Relaxed structures from a DFT study of interstitial H at the 90° Shockley partial in Si (Fd-3m)

They can include metastable forms and reference structures, such as a clean host or a free molecule. Learned potentials proposed many of the starting structures, and made any amorphous part.

The defect in the dipole's cell (HSi576, charge -1), relaxed in r2SCAN:
577
Lattice="18.8602 -18.9094 0.0129 21.0645 18.9094 -0.0214 0 0 15.3992" pbc="T T T"
Si 19.64 -16.15 0.015
Si 21.828 -15.348 0.018
Si 15.068 -13.002 0.01
Si 21.739 -12.99 0.013
Si 17.289 -12.207 0.014
Si 23.923 -12.159 0.012
Si 10.549 -9.871 0.013
Si 17.261 -9.842 0.011
Si 23.901 -9.817 0.009
Si 19.485 -9.057 0.011
Si 19.518 -6.698 0.013
Si 26.132 -6.69 -0.001
Si 8.26 -5.886 0.008
Si 15.071 -5.898 0.005
Si 21.743 -5.909 0.01
Si 28.34 -5.909 0.018
Si 21.851 -3.555 0.012
Si 28.373 -3.563 0.01
Si 15.17 -3.532 0.006
Si 3.681 -2.758 0.017
Si 17.444 -2.759 0.007
Si 24.078 -2.768 0.003
Si 17.739 -0.409 0.016
Si 24.378 -0.43 -0.005
Si 1.082 0.396 0.025
Si 19.976 0.394 0
Si 20.261 2.744 0.009
Si 34.002 2.7 -0.002
Si 7.339 2.791 0.001
Si 13.744 2.893 0.018
Si 29.312 3.413 0.035
Si 22.511 3.538 0.009
Si 36.213 3.542 -0.002
Si 15.954 3.601 0.009
Si 29.362 5.812 0.016
Si 16.017 5.937 0.01
Si 22.619 5.897 0.005
Si 31.606 6.636 -0.008
Si 18.228 6.707 0.004
Si 24.864 6.675 0.007
Si 24.893 9.042 0.002
Si 11.642 9.066 -0.01
Si 18.249 9.053 0.004
Si 13.851 9.82 0.025
Si 20.457 9.846 -0.003
Si 27.129 9.824 0.011
Si 20.423 12.202 -0.007
Si 27.104 12.201 -0.001
Si 16.023 12.937 -0.014
Si 22.631 12.994 -0.008
Si 22.537 15.353 -0.011
Si 18.108 16.132 -0.015
Si 30.595 -2.861 0.142
Si 3.348 -0.399 0.078
Si 7.629 0.428 0.07
Si 13.829 12.151 0.055
Si 13.348 0.611 0.264
Si 31.127 -0.614 0.63
Si 11.134 0.616 1.256
Si 33.33 -0.607 1.645
Si 11.721 -3.427 1.806
Si 10.577 2.867 1.76
Si 16.32 -16.148 1.934
Si 18.521 -15.347 1.94
Si 18.422 -12.99 1.936
Si 25.025 -12.958 1.923
Si 13.894 -12.259 1.934
Si 20.629 -12.199 1.936
Si 13.892 -9.866 1.927
Si 20.598 -9.843 1.933
Si 27.187 -9.816 1.907
Si 16.132 -9.065 1.938
Si 29.404 -9.088 1.925
Si 9.431 -9.047 1.939
Si 22.806 -9.042 1.935
Si 29.397 -6.768 1.926
Si 16.167 -6.689 1.942
Si 22.836 -6.692 1.934
Si 9.436 -6.641 1.928
Si 18.414 -5.91 1.939
Si 25.051 -5.909 1.927
Si 11.687 -5.827 1.868
Si 25.14 -3.558 1.93
Si 4.835 -3.536 1.946
Si 18.52 -3.546 1.944
Si 33.748 -2.896 1.918
Si 20.77 -2.755 1.935
Si 14.058 -2.703 1.91
Si 21.017 -0.4 1.936
Si 27.57 -0.421 1.885
Si 23.271 0.391 1.9
Si 37.713 0.402 1.908
Si 23.611 2.737 1.929
Si 4.075 2.761 1.932
Si 16.968 2.751 1.938
Si 32.724 3.379 1.92
Si 19.194 3.542 1.936
Si 25.905 3.491 1.918
Si 6.226 3.609 1.905
Si 12.711 3.73 1.922
Si 32.718 5.795 1.914
Si 19.299 5.897 1.93
Si 25.982 5.865 1.926
Si 12.734 6.038 1.931
Si 14.951 6.734 1.935
Si 21.523 6.694 1.929
Si 8.342 6.771 1.862
Si 28.266 9.021 1.934
Si 14.955 9.061 1.944
Si 21.557 9.054 1.926
Si 17.154 9.844 1.928
Si 23.782 9.844 1.924
Si 17.119 12.187 1.924
Si 23.756 12.209 1.921
Si 19.311 12.986 1.919
Si 25.98 13.007 1.923
Si 19.214 15.337 1.91
Si 21.399 16.142 1.912
Si 21.083 18.502 1.922
Si 31.594 -6.013 2.014
Si 27.353 -2.78 1.952
Si 7.059 -2.707 1.955
Si 14.529 -0.374 2.011
Si 4.479 0.414 1.998
Si 16.747 0.397 1.965
Si 30.374 2.639 2.016
Si 28.248 6.621 1.953
Si 31.575 -3.688 2.074
Si 6.792 -0.34 2.106
Si 29.784 0.334 2.286
Si 11.234 -0.343 3.463
Si 34.254 0.332 3.659
Si 9.467 3.685 3.695
Si 26.09 -9.068 3.841
Si 12.775 -9.035 3.845
Si 12.793 -6.635 3.824
Si 10.66 -2.65 3.754
Si 24.289 -0.405 3.84
Si 36.567 -0.418 3.775
Si 1.104 0.404 3.842
Si 26.511 0.365 3.795
Si 33.982 2.699 3.818
Si 13.684 2.782 3.829
Si 36.206 3.528 3.83
Si 9.45 6.01 3.764
Si 31.606 6.628 3.849
Si 24.874 6.686 3.846
Si 18.239 9.034 3.849
Si 24.909 9.06 3.846
Si 20.415 12.192 3.844
Si 27.147 12.249 3.844
Si 22.621 12.985 3.843
Si 22.522 15.341 3.836
Si 18.109 16.144 3.831
Si 19.646 -16.147 3.865
Si 21.831 -15.343 3.868
Si 15.063 -13.014 3.854
Si 21.734 -12.992 3.862
Si 17.287 -12.216 3.859
Si 23.926 -12.193 3.858
Si 10.547 -9.876 3.86
Si 17.263 -9.851 3.858
Si 23.891 -9.85 3.856
Si 19.488 -9.062 3.858
Si 19.523 -6.702 3.859
Si 26.094 -6.74 3.852
Si 28.309 -6.036 3.853
Si 15.054 -5.873 3.865
Si 21.748 -5.905 3.858
Si 8.323 -5.806 3.862
Si 28.326 -3.729 3.858
Si 21.852 -3.55 3.857
Si 34.817 -3.611 3.869
Si 15.128 -3.496 3.872
Si 8.312 -3.39 3.853
Si 3.657 -2.767 3.861
Si 24.079 -2.76 3.854
Si 17.422 -2.746 3.871
Si 3.336 -0.406 3.868
Si 17.712 -0.396 3.933
Si 13.431 0.424 3.904
Si 19.976 0.395 3.891
Si 20.268 2.746 3.862
Si 26.978 2.696 3.877
Si 7.294 2.893 3.856
Si 15.903 3.548 3.859
Si 22.519 3.539 3.853
Si 29.354 5.814 3.909
Si 15.995 5.899 3.858
Si 22.627 5.903 3.852
Si 18.21 6.684 3.853
Si 11.642 6.776 3.852
Si 11.637 9.096 3.857
Si 13.857 9.814 3.874
Si 20.447 9.835 3.85
Si 27.151 9.856 3.851
Si 13.842 12.136 3.902
Si 16.02 12.955 3.856
Si 30.463 -2.872 4.008
Si 29.319 3.414 3.969
Si 7.704 0.603 4.122
Si 29.902 -0.619 4.501
Si 9.907 0.608 5.124
Si 27.699 -0.612 5.535
Si 10.444 2.852 5.628
Si 11.711 -3.437 5.739
Si 33.42 -0.431 5.695
Si 37.696 0.393 5.697
Si 8.357 6.75 5.715
Si 21.102 18.509 5.738
Si 16.298 -16.157 5.781
Si 18.506 -15.358 5.789
Si 18.413 -12.999 5.788
Si 25.023 -12.943 5.796
Si 13.939 -12.21 5.78
Si 20.622 -12.208 5.788
Si 20.589 -9.852 5.787
Si 13.915 -9.834 5.768
Si 27.195 -9.826 5.762
Si 9.43 -9.051 5.787
Si 22.797 -9.059 5.781
Si 29.4 -9.062 5.794
Si 16.151 -9.05 5.781
Si 16.183 -6.682 5.779
Si 22.82 -6.712 5.785
Si 29.396 -6.739 5.802
Si 9.434 -6.649 5.784
Si 31.603 -6.004 5.835
Si 18.428 -5.907 5.783
Si 25.031 -5.941 5.779
Si 11.681 -5.834 5.763
Si 4.82 -3.552 5.777
Si 25.094 -3.605 5.785
Si 18.536 -3.548 5.784
Si 27.306 -2.896 5.772
Si 20.787 -2.753 5.786
Si 33.705 -2.796 5.773
Si 7.028 -2.71 5.769
Si 14.019 -2.697 5.821
Si 21.064 -0.402 5.8
Si 4.319 0.407 5.819
Si 23.304 0.4 5.789
Si 16.953 2.746 5.789
Si 4.078 2.772 5.781
Si 23.6 2.751 5.786
Si 19.187 3.536 5.783
Si 25.875 3.526 5.783
Si 32.856 3.501 5.779
Si 6.235 3.631 5.8
Si 12.657 3.585 5.756
Si 12.702 5.931 5.763
Si 19.295 5.895 5.779
Si 25.971 5.892 5.78
Si 32.783 5.875 5.77
Si 14.917 6.688 5.782
Si 21.523 6.687 5.777
Si 28.229 6.66 5.805
Si 14.94 9.026 5.792
Si 21.556 9.047 5.773
Si 28.258 9.046 5.784
Si 17.146 9.813 5.773
Si 23.78 9.837 5.771
Si 17.123 12.155 5.766
Si 23.75 12.2 5.766
Si 19.307 12.985 5.766
Si 25.973 12.993 5.767
Si 19.22 15.343 5.757
Si 21.406 16.146 5.761
Si 31.578 -3.681 5.879
Si 6.527 -0.375 5.882
Si 16.584 0.404 5.856
Si 30.632 2.673 5.878
Si 14.262 -0.335 5.952
Si 31.234 0.363 6.141
Si 9.814 -0.373 7.309
Si 10.409 -2.682 7.596
Si 26.785 0.33 7.555
Si 34.516 0.367 7.591
Si 9.463 3.677 7.588
Si 9.441 6 7.643
Si 19.639 -16.15 7.715
Si 21.827 -15.348 7.717
Si 15.071 -12.999 7.711
Si 21.738 -12.99 7.713
Si 17.292 -12.203 7.714
Si 23.923 -12.16 7.713
Si 10.55 -9.868 7.714
Si 17.264 -9.838 7.712
Si 23.9 -9.818 7.71
Si 12.786 -9.055 7.696
Si 19.49 -9.052 7.712
Si 26.108 -9.035 7.688
Si 12.816 -6.669 7.674
Si 19.524 -6.691 7.714
Si 26.13 -6.695 7.705
Si 8.26 -5.885 7.708
Si 15.072 -5.898 7.706
Si 21.752 -5.901 7.712
Si 28.342 -5.927 7.725
Si 28.387 -3.582 7.738
Si 34.817 -3.636 7.67
Si 8.186 -3.511 7.697
Si 15.172 -3.531 7.706
Si 21.861 -3.541 7.716
Si 3.681 -2.758 7.717
Si 17.447 -2.758 7.71
Si 24.098 -2.752 7.712
Si 17.743 -0.409 7.72
Si 24.46 -0.409 7.655
Si 36.726 -0.412 7.655
Si 1.082 0.396 7.725
Si 19.985 0.394 7.708
Si 20.262 2.745 7.71
Si 27.024 2.694 7.67
Si 34.014 2.702 7.708
Si 7.339 2.791 7.701
Si 13.742 2.894 7.718
Si 29.335 3.426 7.741
Si 22.512 3.54 7.713
Si 36.223 3.545 7.699
Si 15.952 3.603 7.71
Si 29.362 5.825 7.717
Si 16.016 5.938 7.71
Si 22.619 5.9 7.706
Si 31.61 6.639 7.695
Si 11.644 6.744 7.684
Si 18.227 6.708 7.704
Si 24.862 6.682 7.705
Si 24.892 9.048 7.7
Si 11.641 9.067 7.693
Si 18.249 9.054 7.703
Si 13.853 9.812 7.716
Si 20.457 9.847 7.698
Si 27.129 9.828 7.71
Si 13.834 12.14 7.74
Si 20.423 12.203 7.693
Si 27.103 12.203 7.698
Si 16.023 12.937 7.682
Si 22.631 12.995 7.692
Si 22.537 15.353 7.689
Si 18.111 16.132 7.679
Si 30.606 -2.861 7.841
Si 3.348 -0.399 7.778
Si 7.629 0.428 7.77
Si 13.345 0.612 7.966
Si 31.143 -0.612 8.322
Si 11.133 0.617 8.956
Si 33.337 -0.614 9.348
Si 11.721 -3.425 9.505
Si 10.576 2.868 9.461
Si 16.322 -16.148 9.638
Si 18.523 -15.346 9.641
Si 18.423 -12.989 9.637
Si 25.024 -12.958 9.624
Si 13.897 -12.256 9.635
Si 20.63 -12.197 9.636
Si 13.895 -9.864 9.628
Si 20.601 -9.84 9.634
Si 27.186 -9.816 9.61
Si 16.134 -9.063 9.639
Si 29.401 -9.086 9.63
Si 9.432 -9.043 9.64
Si 22.809 -9.038 9.637
Si 29.394 -6.763 9.643
Si 16.171 -6.686 9.642
Si 22.842 -6.687 9.637
Si 9.436 -6.639 9.628
Si 18.418 -5.908 9.64
Si 25.057 -5.9 9.632
Si 11.688 -5.825 9.568
Si 4.834 -3.536 9.646
Si 18.527 -3.543 9.645
Si 25.157 -3.547 9.642
Si 33.763 -2.902 9.613
Si 20.781 -2.753 9.641
Si 14.058 -2.702 9.609
Si 21.062 -0.401 9.626
Si 27.627 -0.411 9.603
Si 23.34 0.385 9.591
Si 37.709 0.401 9.607
Si 23.627 2.738 9.625
Si 4.075 2.761 9.632
Si 16.968 2.753 9.639
Si 32.732 3.384 9.626
Si 19.195 3.543 9.637
Si 25.916 3.502 9.616
Si 6.226 3.609 9.605
Si 12.71 3.731 9.623
Si 32.722 5.799 9.618
Si 19.299 5.899 9.63
Si 25.988 5.874 9.616
Si 12.734 6.038 9.631
Si 14.95 6.736 9.635
Si 21.524 6.694 9.63
Si 8.341 6.771 9.563
Si 28.267 9.029 9.633
Si 14.955 9.063 9.643
Si 21.556 9.054 9.626
Si 17.154 9.844 9.627
Si 23.781 9.845 9.625
Si 17.119 12.187 9.621
Si 23.756 12.21 9.621
Si 19.31 12.987 9.618
Si 25.98 13.007 9.624
Si 19.213 15.338 9.608
Si 21.398 16.142 9.611
Si 21.081 18.501 9.621
Si 31.603 -6.041 9.7
Si 31.606 -3.728 9.746
Si 27.375 -2.769 9.672
Si 7.058 -2.707 9.655
Si 14.529 -0.374 9.71
Si 4.479 0.413 9.698
Si 16.747 0.399 9.664
Si 30.388 2.643 9.724
Si 28.252 6.631 9.654
Si 6.792 -0.34 9.806
Si 29.838 0.331 9.994
Si 11.233 -0.343 11.163
Si 34.249 0.33 11.366
Si 9.467 3.685 11.396
Si 26.092 -9.059 11.543
Si 12.777 -9.032 11.545
Si 12.795 -6.633 11.524
Si 10.66 -2.65 11.453
Si 36.563 -0.418 11.476
Si 1.102 0.404 11.542
Si 26.54 0.391 11.502
Si 33.978 2.697 11.527
Si 13.685 2.782 11.528
Si 36.202 3.525 11.532
Si 22.632 5.899 11.549
Si 9.449 6.009 11.465
Si 24.879 6.68 11.545
Si 18.238 9.036 11.548
Si 24.911 9.057 11.544
Si 20.414 12.192 11.545
Si 27.147 12.249 11.544
Si 22.621 12.984 11.543
Si 22.519 15.341 11.537
Si 18.11 16.144 11.531
Si 19.646 -16.146 11.566
Si 21.832 -15.341 11.569
Si 15.062 -13.016 11.556
Si 21.735 -12.99 11.562
Si 17.286 -12.217 11.56
Si 23.927 -12.19 11.558
Si 10.55 -9.872 11.56
Si 17.264 -9.851 11.559
Si 23.894 -9.846 11.558
Si 19.489 -9.062 11.559
Si 19.526 -6.702 11.559
Si 26.098 -6.729 11.56
Si 28.305 -6 11.564
Si 15.056 -5.871 11.564
Si 21.75 -5.904 11.561
Si 8.323 -5.806 11.562
Si 28.347 -3.687 11.594
Si 21.864 -3.551 11.562
Si 34.822 -3.617 11.571
Si 15.13 -3.494 11.57
Si 8.311 -3.39 11.553
Si 3.655 -2.768 11.561
Si 24.093 -2.76 11.569
Si 17.424 -2.745 11.569
Si 3.334 -0.407 11.568
Si 17.723 -0.395 11.624
Si 24.33 -0.41 11.552
Si 13.43 0.424 11.602
Si 19.995 0.393 11.577
Si 20.275 2.745 11.558
Si 26.986 2.712 11.57
Si 7.294 2.893 11.556
Si 22.528 3.534 11.551
Si 15.902 3.551 11.558
Si 29.362 5.823 11.604
Si 15.994 5.903 11.559
Si 31.61 6.636 11.55
Si 18.209 6.685 11.553
Si 11.642 6.776 11.552
Si 11.637 9.096 11.559
Si 13.858 9.813 11.576
Si 20.446 9.836 11.55
Si 27.151 9.856 11.552
Si 13.843 12.134 11.604
Si 16.022 12.951 11.556
Si 30.529 -2.921 11.674
Si 29.318 3.427 11.666
Si 7.704 0.603 11.822
Si 29.988 -0.707 12.137
Si 9.907 0.607 12.824
Si 27.838 -0.348 13.282
Si 10.445 2.852 13.328
Si 11.711 -3.436 13.438
Si 33.421 -0.442 13.404
Si 37.693 0.392 13.398
Si 8.356 6.751 13.415
Si 21.1 18.509 13.438
Si 16.296 -16.158 13.482
Si 18.504 -15.359 13.489
Si 18.412 -12.999 13.488
Si 25.023 -12.943 13.496
Si 13.933 -12.214 13.48
Si 20.621 -12.207 13.488
Si 20.591 -9.851 13.487
Si 13.914 -9.837 13.468
Si 27.195 -9.825 13.461
Si 9.429 -9.051 13.486
Si 16.149 -9.051 13.48
Si 22.798 -9.052 13.481
Si 29.399 -9.056 13.493
Si 16.182 -6.684 13.478
Si 22.83 -6.705 13.486
Si 29.395 -6.733 13.501
Si 9.434 -6.65 13.483
Si 31.606 -6.009 13.542
Si 18.426 -5.908 13.482
Si 25.037 -5.911 13.481
Si 11.681 -5.834 13.462
Si 4.819 -3.554 13.477
Si 25.151 -3.57 13.491
Si 18.535 -3.549 13.481
Si 20.785 -2.754 13.483
Si 33.715 -2.802 13.477
Si 7.028 -2.71 13.469
Si 14.019 -2.697 13.519
Si 27.339 -2.739 13.474
Si 21.064 -0.404 13.494
Si 4.318 0.407 13.519
Si 16.589 0.404 13.548
Si 23.302 0.393 13.488
Si 16.955 2.746 13.486
Si 23.606 2.744 13.486
Si 4.079 2.772 13.481
Si 19.191 3.535 13.479
Si 25.88 3.519 13.487
Si 32.821 3.488 13.475
Si 6.235 3.631 13.5
Si 12.658 3.584 13.455
Si 12.702 5.93 13.462
Si 19.297 5.895 13.477
Si 25.975 5.885 13.481
Si 32.779 5.866 13.468
Si 14.917 6.692 13.484
Si 21.525 6.685 13.474
Si 28.232 6.657 13.504
Si 14.938 9.031 13.497
Si 21.556 9.045 13.472
Si 28.258 9.042 13.484
Si 17.146 9.813 13.474
Si 23.782 9.832 13.471
Si 17.122 12.155 13.468
Si 23.751 12.197 13.465
Si 19.306 12.986 13.467
Si 25.972 12.991 13.467
Si 19.216 15.343 13.46
Si 21.404 16.146 13.462
Si 31.592 -3.69 13.587
Si 6.527 -0.375 13.581
Si 14.265 -0.335 13.647
H 28.581 1.035 13.556
Si 30.59 2.631 13.572
Si 31.233 0.336 13.827
Si 9.814 -0.374 15.009
Si 10.409 -2.682 15.295
Si 26.65 0.317 15.277
Si 34.516 0.367 15.291
Si 9.464 3.677 15.287
Si 9.441 6 15.341
Si 12.784 -9.056 15.394
Si 26.108 -9.03 15.385
Si 12.815 -6.67 15.373
Si 34.813 -3.638 15.379
Si 8.186 -3.512 15.396
Si 36.725 -0.413 15.359
Si 27.004 2.674 15.382
Si 11.645 6.743 15.382
